Relaxed point defects in MgV2O6 (Pbcn)

Each is one defect in a periodic cell, named by the atoms that it adds and removes. Nearby atoms may have rearranged, and its site needn't be the most stable one. Unless it was free, the lattice is the bulk crystal's, which may come from another functional.

One interstitial Mg atom (Mg17O96V32, charge +1, atomic moments summing to 1 μB), loosely relaxed in r2SCAN:
145
Lattice="0 5.5703 -9.5997 0 5.5703 9.5997 13.5483 0 0" pbc="T T T"
O 3.439 4.843 -7.656
O 12.394 4.865 -7.684
O 8.1 5.038 -7.396
O 5.442 6.233 -6.892
O 0.999 6.166 -6.729
O 10.093 6.324 -6.718
Mg 13.498 4.518 -5.99
V 4.573 4.587 -6.027
Mg 7.059 7.241 -5.993
V 1.959 7.32 -6.024
V 11.342 7.313 -5.957
V 8.996 4.524 -5.946
O 7.909 3.439 -5.265
O 12.385 6.202 -5.261
O 3.352 6.378 -5.276
O 3.332 3.575 -5.249
O 12.224 3.291 -5.022
O 8.164 6.043 -4.963
O 5.414 5.015 -4.535
O 1.218 7.772 -4.537
O 5.636 7.606 -4.399
O 10.137 4.765 -4.321
O 1.12 4.884 -4.305
O 10.216 7.578 -4.31
V 2.217 3.818 -3.627
Mg 6.789 3.812 -3.578
V 11.352 3.763 -3.552
Mg 13.485 6.521 -3.561
V 4.575 6.525 -3.525
V 9.011 6.582 -3.496
O 3.329 2.067 -2.854
O 7.899 2.112 -2.876
O 12.426 4.854 -2.855
O 3.345 7.589 -2.882
O 7.9 7.68 -2.876
O 3.455 4.856 -2.846
O 12.222 2.191 -2.633
O 8.122 5.007 -2.607
O 12.21 7.786 -2.619
O 1.383 8.875 -2.157
O 1.35 3.343 -2.145
O 5.494 6.158 -2.122
O 5.637 3.505 -1.884
O 10.217 3.51 -1.919
O 1.114 6.22 -1.899
O 10.114 6.31 -1.915
O 5.637 9.043 -1.933
O 10.207 9.106 -1.937
V 11.345 1.728 -1.175
V 2.143 1.774 -1.22
Mg 6.796 1.803 -1.182
Mg 13.546 4.529 -1.17
V 4.547 4.561 -1.167
V 2.126 7.379 -1.248
Mg 6.827 7.383 -1.168
Mg 0.014 10.093 -1.223
V 4.568 10.127 -1.228
V 8.974 10.118 -1.191
V 8.994 4.525 -1.145
V 11.365 7.323 -1.139
O 12.407 0.618 -0.5
O 3.426 0.765 -0.481
O 7.898 3.455 -0.463
O 12.43 6.218 -0.471
O 3.464 6.353 -0.476
O 7.903 9.035 -0.477
O 3.328 3.543 -0.415
O 3.353 9.131 -0.439
O 8.1 0.544 -0.236
O 12.224 3.297 -0.23
O 8.114 6.118 -0.221
O 12.219 8.886 -0.244
O 1.296 2.2 0.241
O 1.32 7.781 0.247
O 5.43 5.049 0.282
O 5.452 10.602 0.252
O 10.228 1.995 0.466
O 5.642 2.132 0.49
O 10.122 4.788 0.47
O 1.127 4.857 0.511
O 10.226 7.583 0.477
O 5.653 7.748 0.469
O 1.123 10.433 0.476
O 10.099 10.363 0.472
V 4.558 0.99 1.057
V 4.531 6.667 1.066
V 8.984 1.003 1.216
Mg 13.49 0.965 1.171
V 2.23 3.796 1.212
Mg 6.774 3.806 1.229
V 11.357 3.778 1.233
Mg 0 6.543 1.218
V 8.967 6.588 1.248
V 11.327 9.348 1.221
V 2.217 9.383 1.194
Mg 6.799 9.394 1.208
O 7.928 2.131 1.885
O 12.428 4.871 1.92
O 3.308 7.634 1.928
O 7.903 7.7 1.916
O 3.295 2.035 1.962
O 3.388 4.84 1.962
O 12.206 2.202 2.172
O 8.113 5.027 2.168
O 12.225 7.776 2.17
O 5.439 6.22 2.641
O 1.281 3.294 2.675
O 1.329 8.911 2.658
O 10.212 3.539 2.867
O 5.649 3.603 2.907
O 1.128 6.246 2.908
O 10.106 6.317 2.874
O 5.652 9.08 2.886
O 10.215 9.092 2.87
Mg 4.504 2.202 3.557
V 8.989 4.545 3.633
Mg 13.529 4.555 3.621
V 4.647 4.89 3.58
V 11.358 7.312 3.633
V 2.181 7.367 3.573
Mg 6.8 7.403 3.616
O 7.917 3.433 4.314
O 12.424 6.209 4.319
O 3.343 3.572 4.377
O 3.456 6.362 4.354
O 12.205 3.315 4.563
O 8.095 6.121 4.561
O 5.48 5.066 5.102
O 1.334 7.807 5.053
O 10.106 4.799 5.264
O 1.147 4.885 5.291
O 10.215 7.571 5.275
O 5.652 7.725 5.305
V 2.288 3.826 5.914
Mg 6.779 3.751 5.982
V 11.341 3.79 6.03
V 8.96 6.584 6.027
Mg 13.544 6.556 5.992
V 4.587 6.651 6.023
O 12.428 4.872 6.708
O 3.44 4.842 6.763
O 8.094 5.003 6.951
O 5.445 6.166 7.476
O 1.111 6.232 7.676
O 10.093 6.304 7.67

One interstitial V atom (Mg16O96V33, charge +5), loosely relaxed in r2SCAN:
145
Lattice="0 5.5703 -9.5997 0 5.5703 9.5997 13.5483 0 0" pbc="T T T"
O 12.429 4.954 -7.68
O 3.485 4.798 -7.639
O 8.127 5.03 -7.422
O 5.454 6.092 -6.922
O 1.116 6.283 -6.71
O 10.118 6.369 -6.738
V 4.574 4.521 -6.152
Mg 6.768 7.407 -6.104
V 11.388 7.393 -6.052
V 2.07 7.511 -6.108
V 8.959 4.536 -5.954
Mg 0.011 4.611 -6.009
O 7.922 3.404 -5.304
O 12.418 6.308 -5.296
O 3.437 3.607 -5.229
O 3.439 6.33 -5.229
O 12.197 3.421 -5.036
O 8.018 6.117 -5.008
O 1.319 7.825 -4.56
O 5.678 4.929 -4.501
O 10.247 7.68 -4.35
O 1.14 4.934 -4.313
O 10.037 4.929 -4.305
O 5.704 7.448 -4.275
V 2.137 3.766 -3.668
V 4.163 6.519 -3.693
Mg 6.773 3.337 -3.603
V 6.777 6.014 -3.588
Mg 0.001 6.607 -3.601
V 11.421 3.759 -3.533
V 9.391 6.511 -3.524
O 3.519 4.93 -2.898
O 12.414 4.933 -2.89
O 7.84 7.446 -2.93
O 3.307 7.679 -2.854
O 7.921 1.954 -2.812
O 3.359 2.054 -2.85
O 7.873 4.92 -2.699
O 12.191 2.306 -2.645
O 12.23 7.825 -2.643
O 1.357 3.421 -2.168
O 5.539 6.119 -2.19
O 1.329 8.946 -2.157
O 10.118 3.606 -1.973
O 10.104 6.33 -1.978
O 5.629 3.405 -1.899
O 1.134 6.308 -1.907
O 5.64 8.994 -1.909
O 10.25 9.109 -1.948
V 2.244 1.774 -1.213
V 4.59 4.536 -1.246
Mg 13.542 4.611 -1.195
V 2.164 7.394 -1.154
V 4.589 10.1 -1.21
V 8.971 10.096 -1.194
Mg 0.026 10.189 -1.21
Mg 6.78 1.686 -1.128
V 11.315 1.738 -1.128
Mg 6.786 7.413 -1.092
V 11.477 7.51 -1.095
V 8.982 4.519 -1.048
O 12.441 0.682 -0.5
O 7.887 3.407 -0.474
O 3.316 3.563 -0.482
O 12.431 6.281 -0.495
O 3.436 6.368 -0.467
O 7.92 9.003 -0.481
O 3.435 0.755 -0.43
O 3.313 9.109 -0.449
O 12.183 3.383 -0.277
O 8.098 6.092 -0.28
O 8.153 0.505 -0.234
O 12.264 8.923 -0.232
O 1.343 2.27 0.233
O 5.425 5.028 0.219
O 5.452 10.577 0.243
O 1.291 7.83 0.297
O 10.237 2.02 0.431
O 10.069 4.798 0.436
O 10.216 7.585 0.432
O 5.634 2.101 0.517
O 1.122 4.956 0.477
O 5.632 7.699 0.535
O 10.146 10.358 0.478
O 1.143 10.493 0.5
V 2.207 3.85 1.094
Mg 0.033 1.025 1.164
V 4.556 1.018 1.199
V 8.993 1.014 1.237
Mg 6.74 3.814 1.195
V 11.374 3.806 1.222
V 4.555 6.585 1.159
V 8.995 6.587 1.199
Mg 13.518 6.597 1.231
V 2.182 9.378 1.175
Mg 6.811 9.385 1.204
V 11.343 9.42 1.304
O 7.919 2.126 1.864
O 3.404 4.787 1.918
O 12.411 4.922 1.897
O 7.916 7.67 1.88
O 3.335 2.015 1.965
O 3.315 7.59 1.966
O 12.261 2.26 2.098
O 8.101 5.006 2.155
O 12.207 7.84 2.164
O 1.286 3.354 2.629
O 5.398 6.071 2.629
O 1.37 8.953 2.673
O 10.24 3.539 2.846
O 10.117 6.325 2.827
O 5.634 3.431 2.881
O 1.11 6.255 2.897
O 5.668 8.978 2.874
O 10.235 9.135 2.88
V 2.234 7.311 3.529
Mg 6.77 7.254 3.523
V 4.583 4.526 3.592
V 8.965 4.529 3.608
Mg 13.526 4.622 3.608
V 11.307 7.344 3.611
O 7.913 3.423 4.307
O 3.301 3.539 4.345
O 3.399 6.306 4.344
O 12.41 6.304 4.322
O 8.118 6.096 4.536
O 12.225 3.377 4.553
O 1.363 7.877 5.042
O 5.432 4.926 5.052
O 5.628 7.524 5.207
O 10.193 7.626 5.247
O 10.113 4.842 5.26
O 1.108 4.953 5.285
Mg 6.776 3.695 5.999
V 2.175 3.871 5.967
V 11.38 3.87 6.027
V 4.533 6.526 6.012
V 9.017 6.527 5.983
Mg 0.002 6.636 5.998
O 3.439 4.842 6.736
O 12.445 4.951 6.711
O 8.121 4.928 6.945
O 5.433 6.095 7.46
O 1.141 6.304 7.675
O 10.154 6.306 7.652

One interstitial V atom (Mg16O96V33, charge +4, atomic moments summing to 1 μB), loosely relaxed in r2SCAN:
145
Lattice="0 5.5703 -9.5997 0 5.5703 9.5997 13.5483 0 0" pbc="T T T"
O 12.429 4.952 -7.684
O 3.486 4.801 -7.634
O 8.129 5.03 -7.423
O 5.457 6.093 -6.929
O 10.131 6.372 -6.752
O 1.117 6.281 -6.71
V 4.583 4.523 -6.122
Mg 6.779 7.395 -6.092
V 11.387 7.394 -6.051
V 2.088 7.491 -6.097
Mg 0.003 4.609 -6.008
V 8.953 4.547 -5.939
O 7.919 3.403 -5.3
O 12.425 6.309 -5.3
O 3.414 3.591 -5.236
O 3.431 6.328 -5.231
O 12.199 3.411 -5.034
O 8.068 6.124 -5.026
O 1.318 7.829 -4.558
O 5.629 4.924 -4.511
O 10.263 7.679 -4.362
O 1.132 4.933 -4.315
O 10.062 4.919 -4.309
O 5.684 7.457 -4.287
V 2.141 3.776 -3.667
V 4.184 6.529 -3.681
Mg 6.774 3.358 -3.603
V 6.775 6.009 -3.593
Mg 0.001 6.609 -3.601
V 11.415 3.771 -3.533
V 9.374 6.524 -3.529
O 3.362 2.049 -2.851
O 3.491 4.92 -2.894
O 12.422 4.933 -2.889
O 7.862 7.452 -2.919
O 7.917 1.957 -2.816
O 3.293 7.678 -2.843
O 7.921 4.918 -2.69
O 12.195 2.298 -2.648
O 12.232 7.829 -2.644
O 1.354 3.411 -2.169
O 5.485 6.126 -2.172
O 1.321 8.954 -2.153
O 10.143 3.589 -1.965
O 10.115 6.326 -1.974
O 5.633 3.404 -1.902
O 1.127 6.31 -1.903
O 5.639 8.998 -1.909
O 10.245 9.108 -1.95
V 4.599 4.547 -1.262
V 2.242 1.778 -1.212
Mg 0.001 4.609 -1.195
V 2.165 7.395 -1.154
V 4.588 10.101 -1.21
V 8.966 10.091 -1.196
Mg 0.016 10.189 -1.201
Mg 6.78 1.691 -1.13
V 11.313 1.745 -1.138
V 8.969 4.521 -1.081
Mg 6.773 7.399 -1.107
V 11.461 7.491 -1.104
O 12.438 0.689 -0.499
O 7.888 3.408 -0.478
O 3.315 3.571 -0.482
O 12.432 6.28 -0.494
O 3.422 6.372 -0.452
O 7.913 8.999 -0.482
O 3.437 0.756 -0.432
O 3.313 9.114 -0.447
O 12.19 3.384 -0.276
O 8.095 6.094 -0.273
O 8.147 0.504 -0.236
O 12.252 8.918 -0.233
O 1.342 2.268 0.235
O 5.422 5.029 0.221
O 5.454 10.574 0.243
O 1.292 7.838 0.298
O 10.234 2.022 0.428
O 10.067 4.802 0.431
O 10.214 7.587 0.435
O 5.637 2.099 0.514
O 1.123 4.954 0.481
O 5.631 7.698 0.534
O 10.139 10.359 0.473
O 1.142 10.497 0.502
V 2.215 3.85 1.096
Mg 0.029 1.027 1.168
V 4.558 1.016 1.199
V 8.993 1.012 1.234
Mg 6.741 3.812 1.19
V 11.368 3.815 1.213
V 4.557 6.584 1.161
V 8.992 6.586 1.197
Mg 13.523 6.599 1.228
V 2.186 9.386 1.183
Mg 6.812 9.383 1.209
V 11.336 9.419 1.301
O 7.919 2.126 1.865
O 3.412 4.789 1.924
O 12.41 4.927 1.895
O 7.914 7.669 1.883
O 3.338 2.016 1.962
O 3.318 7.592 1.969
O 12.261 2.269 2.097
O 8.099 5.004 2.155
O 12.209 7.838 2.162
O 1.3 3.349 2.63
O 5.404 6.072 2.632
O 1.363 8.954 2.672
O 10.24 3.544 2.844
O 10.115 6.327 2.83
O 5.639 3.428 2.881
O 1.113 6.261 2.897
O 5.665 8.979 2.877
O 10.236 9.141 2.879
V 2.236 7.316 3.538
Mg 6.77 7.26 3.526
V 4.587 4.522 3.594
V 8.965 4.53 3.608
Mg 13.537 4.62 3.598
V 11.309 7.348 3.61
O 7.915 3.426 4.306
O 3.306 3.539 4.347
O 3.403 6.304 4.345
O 12.41 6.302 4.32
O 12.233 3.385 4.549
O 8.116 6.096 4.535
O 1.359 7.869 5.045
O 5.439 4.925 5.054
O 5.633 7.527 5.212
O 10.19 7.62 5.248
O 10.112 4.841 5.262
O 1.11 4.95 5.284
Mg 6.776 3.675 5.998
V 2.172 3.866 5.972
V 11.382 3.865 6.023
V 4.535 6.526 6.012
V 9.014 6.525 5.984
Mg 0.002 6.633 5.998
O 3.441 4.842 6.734
O 12.443 4.949 6.713
O 8.114 4.926 6.943
O 5.435 6.096 7.461
O 1.141 6.302 7.677
O 10.149 6.304 7.65

O in place of one Mg atom (Mg15O97V32, charge +2), loosely relaxed in r2SCAN:
144
Lattice="0 5.5703 -9.5997 0 5.5703 9.5997 13.5483 0 0" pbc="T T T"
O 12.347 4.803 -7.687
O 3.462 4.836 -7.625
O 8.14 5.049 -7.437
O 5.436 6.162 -6.949
O 10.2 6.373 -6.776
O 1.217 6.182 -6.578
Mg 13.537 4.592 -6.072
V 8.991 4.504 -5.961
V 4.558 4.553 -6.012
V 2.227 7.341 -6.024
Mg 6.792 7.353 -6.012
V 11.237 7.319 -5.78
O 7.88 3.445 -5.299
O 12.436 6.245 -5.3
O 3.33 3.539 -5.217
O 3.497 6.347 -5.228
O 12.221 3.346 -5.081
O 8.133 6.141 -5.061
O 5.441 5.013 -4.538
O 1.378 7.823 -4.516
O 10.093 4.793 -4.368
O 10.236 7.55 -4.35
O 1.1 4.886 -4.3
O 5.69 7.681 -4.291
V 2.18 3.81 -3.639
Mg 6.742 3.769 -3.608
V 11.379 3.783 -3.608
Mg 0.029 6.582 -3.615
V 4.581 6.602 -3.636
V 8.905 6.491 -3.529
O 3.335 1.972 -2.89
O 7.865 2.115 -2.919
O 12.422 4.895 -2.913
O 7.906 7.66 -2.888
O 3.399 4.786 -2.829
O 3.359 7.592 -2.837
O 12.174 2.244 -2.682
O 8.054 5.02 -2.678
O 12.223 7.784 -2.678
O 1.328 3.314 -2.107
O 5.419 6.073 -2.127
O 1.335 8.934 -2.117
O 10.166 3.575 -1.969
O 10.095 6.318 -1.96
O 10.223 9.104 -1.996
O 5.578 3.44 -1.904
O 1.135 6.25 -1.91
O 5.673 9.02 -1.91
V 2.363 1.78 -1.478
V 4.559 10.08 -1.25
Mg 6.77 1.793 -1.202
V 11.307 1.763 -1.184
Mg 0.003 4.589 -1.209
V 4.54 4.558 -1.216
V 8.966 4.558 -1.198
V 2.207 7.328 -1.201
Mg 6.759 7.346 -1.194
V 11.365 7.338 -1.202
V 8.999 10.116 -1.209
Mg 0.014 10.197 -1.126
O 12.297 0.602 -0.605
O 7.884 3.471 -0.508
O 12.43 6.242 -0.512
O 3.365 9.085 -0.454
O 7.906 9.05 -0.509
O 3.357 0.815 -0.439
O 3.206 3.453 -0.395
O 3.444 6.301 -0.437
O 8.094 0.578 -0.266
O 12.185 3.346 -0.307
O 12.213 8.891 -0.292
O 8.083 6.123 -0.249
O 5.406 10.627 0.231
O 5.391 4.966 0.261
O 1.353 7.771 0.265
O 10.111 4.861 0.405
O 10.202 7.596 0.429
O 10.079 10.4 0.418
O 5.626 2.11 0.49
O 10.248 2.05 0.466
O 1.148 4.859 0.513
O 5.66 7.696 0.487
O 1.19 10.403 0.503
O 0.633 2.239 0.6
V 4.573 1.007 1.188
V 8.969 1.003 1.184
Mg 6.787 3.782 1.195
V 2.294 3.863 1.241
V 11.291 3.875 1.178
Mg 0.008 6.565 1.193
V 4.586 6.62 1.182
V 8.971 6.612 1.206
V 11.315 9.345 1.178
V 2.228 9.359 1.208
Mg 6.781 9.406 1.188
O 13.419 1.53 1.315
O 3.259 2.057 1.898
O 7.919 2.103 1.898
O 12.419 4.908 1.872
O 7.899 7.699 1.892
O 12.557 2.279 2.039
O 3.454 4.878 1.98
O 3.363 7.602 1.963
O 8.163 4.978 2.126
O 12.206 7.765 2.131
O 5.48 6.122 2.632
O 1.38 3.356 2.714
O 1.344 8.885 2.681
O 10.333 3.483 2.784
O 10.111 6.305 2.829
O 10.184 9.075 2.848
O 5.665 3.468 2.889
O 1.14 6.242 2.897
O 5.649 9.059 2.889
Mg 0.001 4.591 3.6
V 4.591 4.557 3.58
V 9.015 4.557 3.608
V 2.197 7.339 3.595
Mg 6.81 7.35 3.572
V 11.352 7.322 3.594
O 7.968 3.438 4.286
O 12.426 6.244 4.305
O 3.475 6.315 4.344
O 3.398 3.581 4.358
O 12.241 3.312 4.505
O 8.132 6.077 4.515
O 5.521 5.01 5.064
O 1.336 7.782 5.068
O 10.153 4.783 5.215
O 10.196 7.587 5.232
O 1.138 4.904 5.309
O 5.665 7.66 5.267
V 4.695 6.463 5.892
V 2.171 3.789 6.009
Mg 6.828 3.754 5.998
V 11.38 3.806 6.017
V 8.969 6.602 6.024
Mg 13.523 6.582 6.017
O 12.453 4.883 6.695
O 3.468 4.8 6.761
O 8.109 5.01 6.921
O 5.434 6.147 7.443
O 10.045 6.332 7.614
O 1.115 6.292 7.713

O in place of one Mg atom (Mg15O97V32, charge -2), loosely relaxed in r2SCAN:
144
Lattice="0 5.5703 -9.5997 0 5.5703 9.5997 13.5483 0 0" pbc="T T T"
O 12.356 4.818 -7.694
O 3.473 4.817 -7.646
O 8.091 5.011 -7.442
O 5.453 6.116 -6.951
O 10.077 6.31 -6.739
O 1.242 6.168 -6.594
Mg 13.538 4.626 -6.082
V 4.586 4.559 -6.02
V 8.983 4.552 -5.981
V 2.217 7.328 -6.037
Mg 6.766 7.35 -5.999
V 11.331 7.33 -5.979
O 7.9 3.473 -5.277
O 12.437 6.248 -5.303
O 3.342 3.544 -5.248
O 3.496 6.335 -5.229
O 12.222 3.348 -5.072
O 8.089 6.13 -5.035
O 5.462 5.016 -4.545
O 1.349 7.817 -4.541
O 10.111 4.81 -4.352
O 1.114 4.877 -4.32
O 10.203 7.592 -4.332
O 5.658 7.696 -4.303
V 2.204 3.811 -3.635
Mg 6.786 3.814 -3.588
V 11.364 3.797 -3.6
Mg 0.008 6.575 -3.633
V 4.566 6.605 -3.64
V 8.958 6.589 -3.57
O 3.355 2.025 -2.872
O 7.878 2.141 -2.889
O 3.43 4.814 -2.854
O 12.427 4.892 -2.898
O 3.341 7.6 -2.855
O 7.895 7.695 -2.886
O 12.188 2.233 -2.668
O 12.214 7.777 -2.658
O 8.099 5.04 -2.637
O 1.331 3.331 -2.167
O 5.435 6.111 -2.152
O 1.321 8.915 -2.123
O 10.191 3.572 -1.963
O 10.196 9.112 -1.951
O 5.633 3.464 -1.912
O 1.128 6.241 -1.934
O 10.1 6.333 -1.936
O 5.652 9.04 -1.926
V 2.273 1.736 -1.335
Mg 6.778 1.793 -1.194
V 11.313 1.76 -1.173
Mg 0.001 4.563 -1.214
V 4.571 4.565 -1.22
V 8.986 4.551 -1.162
V 2.196 7.319 -1.209
V 11.363 7.327 -1.188
Mg 6.76 7.358 -1.218
V 4.565 10.103 -1.2
V 8.964 10.127 -1.192
Mg 13.537 10.193 -1.124
O 12.261 0.574 -0.622
O 3.47 0.713 -0.455
O 7.888 3.461 -0.491
O 12.422 6.223 -0.494
O 3.45 6.306 -0.46
O 7.89 9.031 -0.497
O 3.376 9.052 -0.461
O 3.32 3.543 -0.445
O 12.199 3.344 -0.262
O 8.081 6.137 -0.251
O 12.208 8.882 -0.273
O 8.079 0.552 -0.24
O 1.437 2.269 0.243
O 5.464 10.564 0.249
O 5.445 5.006 0.254
O 1.341 7.727 0.258
O 1.212 10.3 0.448
O 10.069 10.381 0.444
O 10.185 2.023 0.453
O 5.645 2.102 0.483
O 10.076 4.807 0.459
O 1.12 4.908 0.48
O 10.209 7.577 0.457
O 5.655 7.673 0.481
O 0.463 1.519 0.801
V 4.561 1.003 1.166
V 8.963 1.009 1.225
Mg 6.773 3.77 1.201
V 11.363 3.776 1.223
V 2.225 3.859 1.196
Mg 13.535 6.546 1.207
V 4.59 6.586 1.191
V 8.962 6.574 1.208
V 2.246 9.312 1.221
Mg 6.785 9.35 1.201
V 11.315 9.351 1.195
O 3.355 2.032 1.944
O 7.889 2.107 1.916
O 12.42 4.888 1.914
O 3.341 7.588 1.944
O 7.905 7.683 1.908
O 3.471 4.858 1.967
O 12.203 7.763 2.145
O 12.092 2.303 2.188
O 8.062 5.031 2.156
O 1.362 3.351 2.641
O 5.47 6.147 2.651
O 1.328 8.876 2.684
O 5.642 3.468 2.89
O 10.157 3.585 2.875
O 1.126 6.223 2.9
O 10.093 6.325 2.863
O 5.657 9.026 2.892
O 10.186 9.09 2.859
Mg 13.542 4.543 3.606
V 4.569 4.562 3.583
V 8.937 4.568 3.628
V 2.183 7.329 3.599
V 11.339 7.326 3.612
Mg 6.8 7.372 3.601
O 7.873 3.46 4.315
O 12.411 6.238 4.317
O 3.458 6.336 4.339
O 3.359 3.583 4.363
O 12.202 3.338 4.555
O 8.094 6.135 4.564
O 5.463 5.039 5.056
O 1.328 7.769 5.066
O 10.096 4.813 5.266
O 1.117 4.892 5.3
O 10.201 7.604 5.251
O 5.665 7.694 5.286
V 2.179 3.797 6.006
Mg 6.774 3.79 6
V 11.327 3.804 6.019
V 4.627 6.569 5.962
V 8.965 6.617 6.042
Mg 13.513 6.563 6.016
O 12.422 4.868 6.71
O 3.434 4.806 6.758
O 8.073 5.025 6.947
O 5.462 6.137 7.439
O 10.026 6.332 7.631
O 1.109 6.243 7.691

O in place of one Mg atom (Mg15O97V32, charge -4), loosely relaxed in r2SCAN:
144
Lattice="0 5.5703 -9.5997 0 5.5703 9.5997 13.5483 0 0" pbc="T T T"
O 12.307 4.767 -7.664
O 3.496 4.834 -7.639
O 8.085 5.005 -7.454
O 5.48 6.13 -6.949
O 10.081 6.316 -6.76
O 1.283 6.179 -6.557
Mg 0.002 4.681 -6.123
V 4.588 4.562 -6.001
V 8.982 4.551 -5.989
V 2.226 7.381 -6.023
Mg 6.778 7.368 -5.994
V 11.322 7.353 -5.994
O 7.898 3.47 -5.281
O 12.446 6.279 -5.309
O 3.354 3.543 -5.248
O 3.531 6.329 -5.221
O 12.228 3.363 -5.099
O 8.094 6.135 -5.043
O 5.485 5.02 -4.544
O 1.354 7.817 -4.504
O 10.116 4.809 -4.368
O 1.121 4.865 -4.324
O 10.207 7.593 -4.322
O 5.665 7.712 -4.306
V 4.56 6.62 -3.659
V 2.212 3.805 -3.619
Mg 6.804 3.817 -3.588
V 11.378 3.799 -3.623
Mg 0.016 6.562 -3.643
V 8.953 6.592 -3.566
O 3.342 2.022 -2.884
O 7.884 2.14 -2.899
O 3.442 4.816 -2.872
O 12.433 4.898 -2.909
O 7.892 7.707 -2.889
O 3.347 7.609 -2.847
O 12.194 2.247 -2.701
O 12.227 7.774 -2.67
O 8.116 5.052 -2.639
O 1.335 3.357 -2.153
O 5.443 6.122 -2.167
O 1.322 8.932 -2.107
O 10.194 3.573 -1.983
O 10.194 9.113 -1.956
O 5.671 3.464 -1.927
O 1.128 6.249 -1.934
O 10.111 6.346 -1.935
O 5.653 9.042 -1.924
V 2.23 1.785 -1.211
Mg 6.768 1.797 -1.211
V 11.321 1.81 -1.182
V 4.613 4.575 -1.231
Mg 13.541 4.561 -1.216
V 2.197 7.326 -1.204
V 11.382 7.339 -1.197
Mg 6.75 7.364 -1.223
V 4.57 10.123 -1.215
V 8.962 10.133 -1.204
V 9.013 4.552 -1.149
Mg 0.004 10.253 -1.083
O 12.267 0.608 -0.649
O 7.898 3.462 -0.497
O 3.373 3.572 -0.498
O 12.431 6.226 -0.496
O 3.449 6.311 -0.466
O 7.89 9.036 -0.496
O 3.385 9.07 -0.462
O 3.471 0.747 -0.446
O 8.07 0.56 -0.257
O 12.201 3.347 -0.282
O 8.083 6.149 -0.263
O 12.22 8.891 -0.296
O 1.4 2.277 0.244
O 5.485 5.011 0.242
O 5.468 10.575 0.248
O 1.341 7.736 0.261
O 10.183 2.03 0.448
O 10.054 10.403 0.433
O 5.656 2.104 0.48
O 10.065 4.817 0.455
O 1.116 4.879 0.47
O 10.213 7.587 0.454
O 5.646 7.654 0.482
O 1.246 10.334 0.455
V 2.163 3.744 1.143
O 0.013 1 1.184
V 4.582 1.003 1.186
V 8.966 1.003 1.21
V 11.385 3.748 1.246
Mg 6.774 3.754 1.197
Mg 0.002 6.526 1.197
V 4.574 6.559 1.199
V 8.972 6.558 1.195
V 2.272 9.321 1.227
Mg 6.774 9.334 1.198
V 11.281 9.323 1.167
O 3.368 2.031 1.947
O 7.895 2.105 1.916
O 3.484 4.815 1.94
O 12.432 4.882 1.922
O 3.336 7.588 1.941
O 7.904 7.655 1.911
O 12.208 7.737 2.132
O 12.145 2.285 2.156
O 8.064 5.015 2.151
O 1.35 3.345 2.677
O 5.466 6.145 2.656
O 1.33 8.889 2.69
O 5.653 3.462 2.892
O 10.174 3.574 2.892
O 1.117 6.225 2.89
O 10.1 6.312 2.86
O 5.661 9.035 2.89
O 10.167 9.07 2.856
V 4.535 4.552 3.539
Mg 0.01 4.559 3.608
V 8.938 4.575 3.626
V 2.164 7.34 3.592
V 11.351 7.326 3.597
Mg 6.794 7.364 3.615
O 7.879 3.466 4.322
O 12.419 6.249 4.328
O 3.438 6.347 4.329
O 3.353 3.573 4.377
O 12.213 3.357 4.549
O 8.106 6.126 4.56
O 5.431 5.053 5.033
O 1.319 7.772 5.065
O 10.202 7.61 5.241
O 10.105 4.817 5.268
O 1.115 4.898 5.303
O 5.658 7.707 5.284
V 2.173 3.801 6.017
Mg 6.741 3.819 5.982
V 11.338 3.806 6.014
V 4.596 6.592 5.958
Mg 13.534 6.561 6.038
V 8.987 6.619 6.051
O 12.428 4.866 6.719
O 3.432 4.809 6.763
O 8.064 5.021 6.938
O 5.456 6.134 7.436
O 10.018 6.328 7.615
O 1.105 6.281 7.702
